Relaxed surfaces of Sc2BiO (P4/nmm)

Miller indices refer to the conventional cell with roughly a = 4.3 Å, c = 8.4 Å. A slab's termination, or an adsorbate's site, needn't be the most stable one. Unless it was free, the lattice is the bulk crystal's, which may come from another functional.

A (111) slab (8 Bi, 8 O and 16 Sc atoms), relaxed in r2SCAN+rVV10 with the first 14 atoms held:
32
Lattice="5.9491 0 0 2.9746 8.8891 0 0 0 25.7315" pbc="T T F"
Bi 5.949 0.977 10.94
Sc 2.975 1.089 10.979
Sc 4.462 6.898 11.464
Sc 7.436 6.898 11.464
Sc 5.949 3.819 11.949
Bi 2.975 3.931 11.989
O 5.949 5.865 12.675
O 2.975 6.937 13.056
Bi 5.949 8.871 13.743
Sc 5.949 0.093 13.782
Sc 4.462 5.903 14.267
Sc 7.436 5.903 14.267
Sc 2.975 2.824 14.752
Bi 5.949 2.935 14.792
O 2.975 8.875 7.715
Bi 2.975 1.821 7.939
Sc 5.949 1.924 8.219
Bi 5.949 5.102 8.699
Sc 4.45 7.967 8.704
Sc 7.448 7.967 8.704
Sc 2.975 4.73 9.248
O 2.975 6.821 9.844
O 5.949 7.947 10.3
O 2.975 4.855 15.432
O 5.949 5.981 15.888
Sc 5.949 8.072 16.484
Sc 4.473 4.834 17.027
Sc 7.425 4.834 17.027
Bi 2.975 7.699 17.033
Sc 5.949 1.988 17.512
Bi 2.975 2.091 17.793
O 5.949 3.927 18.017

A (221) slab (14 Bi, 14 O and 28 Sc atoms), relaxed in r2SCAN+rVV10:
56
Lattice="5.9491 0 0 2.9746 17.0154 0 0 0 25.1506" pbc="T T F"
Bi 2.989 10.307 7.738
Sc 4.483 16.382 7.81
O 5.971 8.537 7.927
Bi 5.981 13.672 8.036
Sc 5.962 10.531 8.153
Sc 3.01 13.352 8.621
O 3.104 15.423 8.892
Bi 5.995 1.821 9.021
Sc 1.491 7.793 9.034
Sc 4.49 7.784 9.011
O 5.88 16.947 9.121
Bi 2.968 5.03 9.442
Sc 3.041 1.955 9.592
Sc 5.921 4.761 10.012
Sc 7.446 15.992 10.109
O 5.946 6.895 10.338
Sc 4.456 16.026 10.499
O 3.022 8.045 10.586
Sc 3.018 10.169 10.792
Bi 5.987 10.057 11.021
Sc 6.013 13.084 11.154
Bi 3.037 13.103 11.452
O 6.022 15.173 11.622
Sc 1.506 7.216 11.905
O 2.878 16.306 11.879
Sc 4.482 7.193 11.95
Bi 2.881 1.293 12.347
Sc 5.84 1.379 12.289
Bi 6.042 4.354 12.804
Sc 3.083 4.268 12.861
Sc 4.443 15.447 13.246
Sc 7.417 15.47 13.2
O 3.071 6.357 13.272
O 5.876 7.491 13.529
Bi 2.912 9.56 13.698
Sc 5.885 9.579 13.997
Bi 5.911 12.606 14.13
Sc 2.931 12.494 14.358
O 2.927 14.618 14.565
Sc 1.493 6.637 14.651
O 5.952 15.768 14.812
Sc 4.452 6.671 15.041
Sc 3.002 0.887 15.139
Sc 5.883 3.693 15.559
Bi 5.956 0.618 15.708
O 6.019 5.716 16.029
Bi 2.929 3.826 16.13
Sc 4.458 14.87 16.117
Sc 7.408 14.879 16.14
O 2.845 7.24 16.259
Sc 2.94 9.311 16.53
Sc 5.937 12.132 16.998
Bi 5.917 8.991 17.115
O 5.928 14.126 17.223
Sc 1.466 6.281 17.341
Bi 2.96 12.357 17.413

A (211) slab (12 Bi, 12 O and 24 Sc atoms), relaxed in r2SCAN+rVV10 with the first 20 atoms held:
48
Lattice="9.3736 0 0 3.7757 8.6153 0 0 0 26.5818" pbc="T T F"
O 9.41 1.525 11.121
Sc 7.397 5.488 11.314
Sc 1.976 0.674 11.597
O 9.337 4.638 11.79
Sc 7.958 0.107 11.914
Bi 8.447 8.108 12.258
Bi 2.814 3.388 12.489
Sc 8.902 2.774 12.832
O 11.298 6.859 12.957
Sc 5.51 2.207 13.149
Sc 3.864 6.009 13.432
O 7.449 1.357 13.625
Sc 9.846 5.442 13.75
Bi 6.559 4.828 14.093
Bi 0.926 0.108 14.324
Sc 10.79 8.109 14.668
O 9.41 3.579 14.792
Sc 7.397 7.542 14.985
Sc 1.976 2.728 15.268
O 9.337 6.692 15.461
O 3.711 7.808 7.741
Sc 5.626 7.35 8.159
Bi 8.509 6.104 8.333
Sc 11.63 6.558 8.341
Bi 2.603 1.496 8.628
Sc 8.973 0.642 9.185
O 11.398 4.859 9.467
Sc 5.397 0.147 9.598
Sc 3.811 3.923 9.848
O 11.183 7.923 9.915
Bi 6.701 2.805 10.01
Sc 9.86 3.513 9.97
Bi 4.705 6.638 10.752
Sc 10.739 6.09 11.047
Sc 8.009 2.126 15.535
Bi 4.669 1.578 15.829
Sc 8.887 4.703 16.611
Bi 2.673 5.411 16.572
O 7.564 0.294 16.666
Sc 5.563 4.293 16.734
Sc 3.977 8.069 16.983
O 7.349 3.357 17.115
Sc 9.775 7.574 17.397
Bi 6.771 6.72 17.953
Sc 7.117 1.658 18.24
Bi 10.238 2.112 18.249
Sc 3.748 0.866 18.423
O 5.663 0.408 18.841

A (312) slab (18 Bi, 18 O and 36 Sc atoms), relaxed in r2SCAN+rVV10:
72
Lattice="10.2743 0 0 3.3848 11.3796 0 0 0 27.2596" pbc="T T F"
Bi 8.132 1.05 7.349
O 1.17 0.171 8.357
Sc 0.666 2.094 8.547
Bi 6.544 4.91 8.533
Sc 9.282 10.903 8.62
Sc 7.352 7.79 8.759
Sc 13.2 10.493 8.805
O 7.498 9.915 9.056
Bi 10.711 8.492 9.314
O 9.866 3.602 9.516
Sc 3.903 3.191 9.637
Sc 6.051 11.347 9.64
Sc 8.041 2.645 9.844
Sc 9.362 5.615 9.832
Bi 4.621 8.234 9.815
O 2.208 2.109 10.244
O 8.049 7.276 10.672
Sc 2.193 6.781 10.919
Bi 5.602 1.128 10.957
Sc 11.191 3.658 11.122
Sc 7.749 9.371 11.137
Bi 9.788 0.566 11.3
Sc 6.302 6.178 11.302
O 10.718 5.713 11.562
O 6.377 10.86 11.827
Sc 10.773 10.325 12.086
Bi 3.837 4.681 12.201
Sc 2.585 1.546 12.328
Sc 9.397 7.224 12.367
Bi 8.121 4.162 12.542
Sc 4.625 9.804 12.452
O 9.045 9.332 12.818
O 1.28 3.07 13.194
Sc 5.655 2.66 13.449
Bi 12.44 8.264 13.455
Sc 11.118 5.162 13.636
Sc 7.708 10.901 13.623
Sc 9.786 2.024 13.811
Bi 6.386 7.799 13.805
O 3.888 1.613 14.066
O 9.781 6.731 14.442
Bi 7.32 0.522 14.717
Sc 3.927 6.259 14.808
Sc 2.582 3.137 14.932
Sc 9.43 8.839 14.892
Bi 1.33 0.003 15.059
Sc 8.053 5.738 15.173
O 2.175 5.203 15.433
O 8.108 10.35 15.698
Bi 5.653 4.117 15.959
Sc 12.524 9.885 15.958
Sc 4.25 1.026 16.137
Sc 11.077 6.692 16.122
Bi 9.839 3.555 16.302
Sc 6.359 9.281 16.341
O 10.777 8.787 16.587
O 2.959 2.575 17.016
Sc 7.4 2.038 17.416
Bi 3.931 7.829 17.445
Sc 9.464 10.447 17.428
Sc 1.264 1.492 17.622
Sc 2.501 4.716 17.62
O 5.575 1.081 17.743
Bi 8.115 7.571 17.945
O 11.328 6.148 18.204
Sc 5.627 5.57 18.454
Sc 11.474 8.273 18.5
Sc 9.544 5.16 18.639
Sc 4.501 2.589 18.713
Bi 12.282 11.153 18.727
O 3.998 4.512 18.902
Bi 7.31 3.633 19.911

A (211) slab (12 Bi, 12 O and 24 Sc atoms), relaxed in r2SCAN+rVV10 with the first 18 atoms held:
48
Lattice="9.3736 0 0 3.7757 8.6153 0 0 0 25.6825" pbc="T T F"
Bi 6.559 4.828 10.89
Bi 0.926 0.108 11.121
Sc 10.79 8.109 11.465
O 9.41 3.579 11.589
Sc 7.397 7.542 11.782
Sc 1.976 2.728 12.065
O 9.337 6.692 12.258
Sc 7.958 2.161 12.382
Bi 4.672 1.547 12.726
Bi 2.814 5.442 12.957
Sc 8.902 4.828 13.3
O 7.522 0.298 13.425
Sc 5.51 4.261 13.618
Sc 3.864 8.063 13.9
O 7.449 3.411 14.093
Sc 9.846 7.496 14.218
Bi 6.559 6.882 14.561
Bi 10.3 2.162 14.792
Bi 4.463 6.647 7.302
Sc 10.992 5.734 7.994
O 9.325 1.445 8.165
Sc 7.35 5.688 8.327
Sc 1.745 0.626 8.433
O 9.187 4.794 8.613
Bi 8.587 8.279 8.636
Sc 7.968 0.082 8.704
Bi 2.858 3.337 9.144
Sc 8.906 2.872 9.491
O 11.276 6.811 9.779
Sc 5.537 2.197 10.011
Sc 3.87 6.003 10.233
O 7.463 1.363 10.398
Sc 9.806 5.46 10.605
Sc 7.053 1.53 15.078
O 9.397 5.626 15.285
Sc 3.616 0.986 15.45
Sc 11.322 4.792 15.672
O 5.583 0.178 15.903
Sc 7.953 4.117 16.192
Bi 4.628 3.653 16.538
Sc 8.892 6.907 16.979
Bi 12.048 7.326 17.046
O 7.673 2.196 17.07
Sc 5.741 6.363 17.249
Sc 9.509 1.302 17.356
O 7.534 5.545 17.517
Sc 5.868 1.256 17.689
Bi 3.022 0.342 18.38

A (311) slab (16 Bi, 16 O and 32 Sc atoms), relaxed in r2SCAN+rVV10 with the first 26 atoms held:
64
Lattice="9.3736 0 0 -3.7101 12.0368 0 0 0 25.2319" pbc="T T F"
Sc 0.472 2.718 10.645
Sc 3.304 8.737 10.645
Bi 6.559 2.059 10.891
Sc -0.088 8.127 10.872
O 1.851 7.215 11.213
O 0.036 0.718 11.391
Bi 4.702 5.873 11.713
Sc -1.734 11.842 11.732
Sc 1.416 5.214 11.959
Sc 4.248 11.233 11.959
Sc 7.397 4.605 12.186
Bi 0.962 10.574 12.205
O -0.036 3.693 12.527
O 3.812 9.232 12.705
Bi 2.814 2.351 13.027
Sc 5.752 8.32 13.046
Sc -0.472 1.692 13.273
Sc 2.36 7.711 13.273
Sc 5.51 1.083 13.5
Bi -0.926 7.052 13.519
O 7.449 0.17 13.841
O 1.924 5.71 14.019
Bi -2.784 10.866 14.341
Sc 3.864 4.798 14.359
Sc 0.472 4.188 14.587
Sc 3.304 10.207 14.587
Bi 4.441 4.467 7.601
O 5.638 10.988 7.685
Bi 1.018 9.14 8.041
Sc 4.144 9.7 8.057
Sc -1.854 10.39 8.07
Sc 1.586 3.529 8.152
Sc 7.338 3.228 8.474
O -0.175 2.345 8.611
Bi 2.848 0.915 8.94
O 3.914 7.801 8.891
Sc 5.646 6.753 9.121
Sc 8.907 0.297 9.175
Bi -0.796 5.718 9.223
Sc 2.359 6.369 9.203
Sc 1.816 11.609 9.584
O 3.757 10.74 9.872
O 1.921 4.244 10.085
Sc 3.871 3.365 10.394
Bi -2.784 9.313 10.492
Bi 6.56 3.612 14.74
Sc -0.096 9.56 14.837
O 1.854 8.681 15.147
O 0.019 2.185 15.36
Sc 1.959 1.316 15.648
Sc 1.417 6.556 16.029
Bi 4.571 7.207 16.009
Sc 7.953 0.592 16.057
Sc -1.871 6.172 16.111
O -0.138 5.124 16.341
Bi 0.928 12.01 16.292
O 3.951 10.58 16.621
Sc 5.811 9.698 16.758
Sc 2.19 9.396 17.08
Sc 5.629 2.535 17.162
Sc -0.368 3.225 17.175
Bi 2.758 3.786 17.191
O 7.511 1.937 17.547
Bi -0.665 8.458 17.631

A (113) slab (12 Bi, 12 O and 24 Sc atoms), relaxed in r2SCAN+rVV10:
48
Lattice="5.9491 0 0 2.9746 12.2393 0 0 0 27.0381" pbc="T T F"
Bi 2.975 1.129 7.285
Sc 5.949 0.686 7.74
O 5.949 4.881 8.091
Sc 1.478 3.639 8.555
Sc 4.471 3.639 8.555
Bi 2.975 6.406 9.047
O 5.949 2.132 9.157
Bi 2.975 10.607 9.383
Sc 5.949 11.029 9.392
Sc 5.949 6.32 9.466
O 2.975 2.911 9.986
Sc 1.486 1.449 10.573
Sc 4.463 1.449 10.573
O 5.949 12.183 11.062
Sc 2.975 4.465 11.414
Bi 5.949 8.691 11.412
Bi 5.949 4.233 11.503
Sc 2.975 8.444 11.487
O 5.949 0.641 11.949
Sc 4.464 11.43 12.486
Sc 7.434 11.43 12.486
O 2.975 9.97 13.072
Bi 2.975 2.105 13.389
Sc 5.949 6.476 13.445
Sc 5.949 2.049 13.593
Bi 2.975 6.42 13.649
O 5.949 10.794 13.966
Sc 4.459 9.333 14.552
Sc 7.439 9.333 14.552
O 5.949 7.883 15.089
Bi 5.949 4.291 15.535
Sc 2.975 0.08 15.551
Sc 2.975 4.059 15.624
Bi 2.975 12.073 15.626
O 2.975 8.58 15.976
Sc 4.463 7.075 16.465
Sc 7.435 7.075 16.465
O 2.975 5.613 17.052
Sc 5.949 2.204 17.572
Sc 2.975 9.735 17.647
Bi 5.949 10.156 17.655
O 5.949 6.392 17.881
Bi 2.975 2.118 17.991
Sc 1.478 4.885 18.483
Sc 4.471 4.885 18.483
O 5.949 3.643 18.947
Sc 5.949 7.838 19.298
Bi 2.975 7.396 19.753

A (215) slab (18 Bi, 18 O and 36 Sc atoms), relaxed in r2SCAN+rVV10:
72
Lattice="9.4064 0 0 0 12.5956 0 0 0 27.1242" pbc="T T F"
Sc 8.016 11.875 7.771
Bi 1.546 12.191 7.935
O 8.719 7.91 8.306
Sc 6.862 8.631 8.352
Bi 6.08 5.618 8.781
Sc 4.19 0.648 8.872
Sc 0.427 9.396 9.001
Bi 7.036 1.512 9.243
O 7.975 10.513 9.204
O 5.227 9.181 9.488
Sc 3.369 10.089 9.589
Sc 8.77 6.455 9.654
Sc 0.535 1.89 9.922
Bi 2.322 7.078 9.88
Sc 6.126 10.903 10.264
O 4.241 11.96 10.418
Bi 3.267 2.849 10.515
O 1.431 10.463 10.647
Sc 5.125 7.568 10.8
Sc 8.946 11.509 10.904
Sc 6.097 3.699 11.101
Sc 2.376 12.214 11.48
O 0.491 0.726 11.586
Bi 7.94 8.488 11.604
Bi 8.972 4.16 11.727
O 7.053 11.989 11.898
Sc 5.166 0.441 12.07
Sc 1.458 8.965 12.124
Sc 2.325 5.036 12.325
Sc 8.002 1.164 12.601
Bi 4.24 9.842 12.742
O 6.11 2.228 12.794
Bi 5.138 5.691 13.14
O 3.309 0.709 13.153
Sc 1.428 1.763 13.265
Sc 7.01 10.597 13.536
Sc 8.04 6.311 13.588
Sc 4.216 2.55 13.859
O 2.335 3.604 13.971
Bi 0.506 11.217 13.984
O 8.941 2.084 14.33
Bi 1.403 7.066 14.382
Sc 7.048 3.149 14.523
Sc 3.319 11.872 14.8
Sc 4.186 7.943 15
Sc 0.478 3.871 15.054
O 7.997 4.92 15.226
Bi 6.078 0.152 15.397
O 5.152 3.587 15.538
Bi 7.11 8.42 15.521
Sc 3.268 4.695 15.644
Sc 8.953 0.614 16.023
Sc 6.105 5.399 16.22
Sc 0.519 9.34 16.324
O 4.212 6.446 16.477
Bi 2.377 1.464 16.609
O 1.403 4.948 16.706
Sc 8.924 6.005 16.86
Sc 5.108 2.423 17.202
Bi 3.322 9.83 17.244
Sc 2.275 6.82 17.536
Sc 6.281 10.453 17.47
O 0.417 7.727 17.636
Bi 8.014 2.801 17.882
O 7.076 6.395 17.92
Sc 5.217 7.512 18.123
Sc 1.454 3.665 18.252
Bi 8.97 11.29 18.343
Sc 8.188 8.277 18.772
O 6.331 8.998 18.818
Bi 4.097 4.717 19.189
Sc 7.034 5.033 19.353

A (213) slab (14 Bi, 14 O and 28 Sc atoms), relaxed in r2SCAN+rVV10:
56
Lattice="9.4064 0 0 -1.8813 10.1006 0 0 0 25.9656" pbc="T T F"
O 8.709 0.438 7.749
Bi 4.195 8.15 7.714
Sc 6.845 1.107 7.978
Sc 7.981 4.406 8.11
Bi 1.484 4.705 8.405
Sc 6.894 8.798 8.694
Sc 0.405 1.71 8.802
Bi 0.435 9.354 9.109
O 5.204 1.396 9.214
O 7.948 2.755 9.214
Sc 3.347 2.291 9.523
Sc 4.185 5.683 9.454
Sc 3.222 9.626 10.128
Bi 7.057 6.109 10.228
Sc 6.098 2.915 10.324
O 1.418 2.377 10.651
O 4.214 3.906 10.72
Sc 0.496 6.664 10.882
Bi 7.949 0.183 11.063
Sc -0.45 3.404 11.076
Sc 1.436 0.591 11.759
Sc 2.354 3.925 11.83
Bi 3.275 7.145 11.881
O 7.059 3.505 12.175
O 0.486 4.975 12.217
Bi 4.214 1.264 12.563
Sc 5.145 4.448 12.619
Sc 6.146 7.72 12.571
Sc 8.024 5.013 13.346
Sc 7.023 1.74 13.394
Bi -0.451 8.197 13.403
O 3.277 4.486 13.748
O 6.11 5.956 13.791
Bi 0.487 2.316 14.085
Sc 1.408 5.536 14.135
Sc 2.327 8.869 14.207
Sc 4.213 6.057 14.89
Bi 5.22 9.278 14.902
Sc 3.266 2.797 15.084
O -0.451 5.555 15.246
O 2.344 7.084 15.315
Sc 7.071 6.546 15.641
Bi 6.112 3.352 15.738
Sc -1.341 9.935 15.838
Sc 0.415 7.17 16.442
Sc -0.422 3.778 16.512
O 5.221 6.706 16.751
O -1.441 8.065 16.752
Bi 3.328 0.106 16.857
Sc 3.357 7.75 17.164
Sc 6.275 0.663 17.272
Bi 2.278 4.756 17.561
Sc 5.188 5.055 17.855
Sc 6.324 8.353 17.987
O 4.46 9.022 18.217
Bi 8.974 1.311 18.252

A (212) slab (12 Bi, 12 O and 24 Sc atoms), relaxed in r2SCAN+rVV10 with the first 20 atoms held:
48
Lattice="9.3736 0 0 -1.8879 9.215 0 0 0 25.623" pbc="T T F"
Bi 8.412 0.283 10.882
O 5.634 2.595 10.9
O 3.674 5.073 11.291
Bi 0.896 7.385 11.309
Sc 5.126 0.57 11.524
Sc 7.574 2.992 11.789
Sc 1.734 0.835 12.118
Sc 4.182 3.257 12.382
Bi 6.524 5.657 12.598
O 3.747 7.969 12.616
O 3.674 1.233 13.007
Bi 0.896 3.544 13.025
Sc 3.238 5.944 13.241
Sc 5.686 8.366 13.505
Sc -0.154 6.21 13.834
Sc 2.294 8.631 14.099
Bi 6.524 1.817 14.314
O 3.747 4.128 14.332
O 1.786 6.607 14.724
Bi -0.992 8.918 14.741
Bi -0.906 7.951 7.367
O 7.523 0.869 7.741
Sc 5.518 8.124 8.088
Sc -0.002 1.369 8.372
Sc 1.615 8.577 8.833
Sc 6.195 1.667 8.995
Bi 8.26 4.086 8.959
Bi 2.973 2.245 9.147
O 5.593 6.488 9.344
O 3.638 8.891 9.458
Sc 5.186 4.497 9.824
Sc 7.587 6.78 10.006
Sc 1.742 4.654 10.395
Sc 4.081 7.115 10.636
Sc 3.339 2.087 14.987
Sc 5.678 4.547 15.228
Sc -0.167 2.421 15.617
Sc 2.234 4.704 15.799
O 3.782 0.311 16.165
O 1.827 2.713 16.279
Bi 4.447 6.956 16.476
Sc 1.225 7.534 16.628
Bi -0.839 5.115 16.664
Sc 5.805 0.624 16.79
Sc 7.423 7.832 17.251
Sc 1.902 1.078 17.535
O -0.103 8.333 17.882
Bi 8.326 1.25 18.256

A (312) slab (18 Bi, 18 O and 36 Sc atoms), relaxed in r2SCAN+rVV10:
72
Lattice="10.2743 0 0 3.3848 11.3796 0 0 0 25.9662" pbc="T T F"
Bi 10.627 5.556 7.615
O 9.623 0.798 7.66
Bi 4.919 5.374 7.881
Sc 3.983 0.091 7.989
Sc 9.388 2.787 7.978
Sc 5.667 8.273 8.118
Sc 11.483 11.059 8.253
O 5.727 10.42 8.429
Bi 8.97 9.162 8.599
Sc 0.863 0.48 8.991
Sc 2.225 3.725 8.974
O 8.072 4.015 8.959
Sc 7.798 6.094 9.037
Bi 2.92 8.787 9.138
Sc 6.297 3.172 9.406
O 10.774 2.589 9.625
O 6.364 7.791 10.011
Sc 10.75 7.296 10.136
Bi 3.862 1.598 10.335
Sc 9.492 4.197 10.503
Sc 5.991 9.88 10.505
Sc 4.612 6.686 10.64
Bi 8.074 1.08 10.703
O 8.993 6.262 10.889
O 4.622 11.374 11.185
Sc 9.059 10.829 11.443
Bi 2.13 5.227 11.539
Sc 0.852 2.045 11.693
Sc 7.665 7.723 11.706
Sc 13.153 10.302 11.811
Bi 6.412 4.696 11.943
O 7.325 9.832 12.174
O 9.853 3.595 12.555
Sc 3.924 3.176 12.777
Bi 10.709 8.755 12.791
Sc 2.58 0.006 12.991
Sc 9.416 5.702 12.975
Sc 8.073 2.532 13.189
Bi 4.673 8.332 13.175
O 2.144 2.113 13.411
O 8.057 7.255 13.792
Bi 5.585 1.012 14.023
Sc 2.229 6.786 14.155
Sc 11.145 3.663 14.273
Sc 7.716 9.365 14.26
Bi 9.867 0.481 14.427
Sc 6.323 6.258 14.524
O 10.759 5.713 14.782
O 6.389 10.825 15.077
Bi 3.923 4.628 15.264
Sc 10.77 10.402 15.326
Sc 2.504 1.511 15.464
Sc 9.39 7.208 15.461
Bi 8.134 4.11 15.632
Sc 4.632 9.792 15.83
O 9.017 9.296 15.956
O 1.222 3.119 16.341
Sc 5.7 2.536 16.561
Bi 12.461 8.3 16.828
Sc 7.583 10.993 16.929
O 3.924 1.693 17.007
Sc 9.772 1.983 16.992
Sc 11.134 5.228 16.975
Bi 6.411 7.925 17.368
O 9.655 6.667 17.538
Sc 3.898 6.029 17.713
Sc 9.714 8.814 17.849
Sc 2.608 2.921 17.988
Sc 8.013 5.617 17.978
Bi 7.078 0.334 18.085
O 2.374 4.91 18.306
Bi 1.37 0.152 18.351
